Relaxed surfaces of Bi3AlO6 (Cmc21)

Miller indices refer to the conventional cell with roughly a = 9.2 Å, b = 11.6 Å, c = 5.6 Å. A slab's termination, or an adsorbate's site, needn't be the most stable one. Unless it was free, the lattice is the bulk crystal's, which may come from another functional.

A (010) slab (4 Al, 12 Bi and 24 O atoms), relaxed in r2SCAN+rVV10 with the first 12 atoms held:
40
Lattice="5.5494 0 0 0 9.1557 0 0 0 25.4871" pbc="T T F"
Bi 2.628 1.763 11.494
Bi 5.478 4.578 11.538
Bi 2.628 7.392 11.494
O 4.521 0 12.153
O 4.071 3.144 12.54
O 4.071 6.012 12.54
O 1.296 3.144 12.947
O 1.296 6.012 12.947
O 1.747 0 13.334
Bi 2.703 4.578 13.949
Bi 5.402 1.763 13.993
Bi 5.402 7.392 13.993
O 1.253 1.476 7.432
O 1.253 7.679 7.432
O 1.29 4.578 7.822
Bi 2.439 0 8.173
Bi 5.48 2.796 8.297
Bi 5.48 6.359 8.297
Al 2.291 4.578 9.279
O 4.002 4.578 9.591
O 4.384 1.464 9.86
O 4.384 7.692 9.86
O 1.462 3.127 9.982
O 1.462 6.029 9.982
O 1.363 0 10.122
Al 5.154 0 10.49
Al 2.379 0 14.997
O 4.138 0 15.365
O 4.237 3.127 15.505
O 4.237 6.029 15.505
O 1.609 1.464 15.627
O 1.609 7.692 15.627
O 1.227 4.578 15.896
Al 5.066 4.578 16.208
Bi 2.705 2.796 17.19
Bi 2.705 6.359 17.19
Bi 5.214 0 17.314
O 4.065 4.578 17.665
O 4.027 1.476 18.056
O 4.027 7.679 18.056

A (010) slab (6 Al, 18 Bi and 36 O atoms), relaxed in r2SCAN+rVV10 with the first 26 atoms held:
60
Lattice="5.5494 0 0 0 9.1557 0 0 0 31.2042" pbc="T T F"
O 4.521 0 12.153
O 4.071 3.144 12.54
O 4.071 6.012 12.54
O 1.296 3.144 12.947
O 1.296 6.012 12.947
O 1.747 0 13.334
Bi 2.703 4.578 13.949
Bi 5.402 1.763 13.993
Bi 5.402 7.392 13.993
Al 2.401 0 14.97
O 4.129 0 15.258
O 4.39 3.146 15.506
O 4.39 6.009 15.506
O 1.615 1.431 15.698
O 1.615 7.724 15.698
O 1.355 4.578 15.946
Al 5.176 4.578 16.234
Bi 2.628 2.815 17.211
Bi 2.628 6.341 17.211
Bi 5.478 0 17.255
O 4.521 4.578 17.87
O 4.071 1.434 18.257
O 4.071 7.722 18.257
O 1.296 1.434 18.664
O 1.296 7.722 18.664
O 1.747 4.578 19.051
O 1.274 1.471 7.414
O 1.274 7.685 7.414
O 1.321 4.578 7.807
Bi 2.461 0 8.171
Bi 5.52 2.793 8.293
Bi 5.52 6.362 8.293
Al 2.3 4.578 9.281
O 4.007 4.578 9.611
O 4.411 1.465 9.866
O 4.411 7.691 9.866
O 1.475 3.123 9.971
O 1.475 6.033 9.971
O 1.386 0 10.11
Al 5.185 0 10.495
Bi 2.689 1.756 11.493
Bi 5.442 4.578 11.514
Bi 2.689 7.4 11.493
Bi 2.667 0 19.69
Bi 5.463 2.822 19.711
Bi 5.463 6.333 19.711
Al 2.41 4.578 20.709
O 4.16 4.578 21.095
O 4.25 1.455 21.233
O 4.25 7.701 21.233
O 1.636 3.113 21.338
O 1.636 6.042 21.338
O 1.232 0 21.593
Al 5.075 0 21.923
Bi 2.746 1.784 22.911
Bi 2.746 7.371 22.911
Bi 5.235 4.578 23.033
O 4.095 0 23.397
O 4.049 3.107 23.79
O 4.049 6.049 23.79
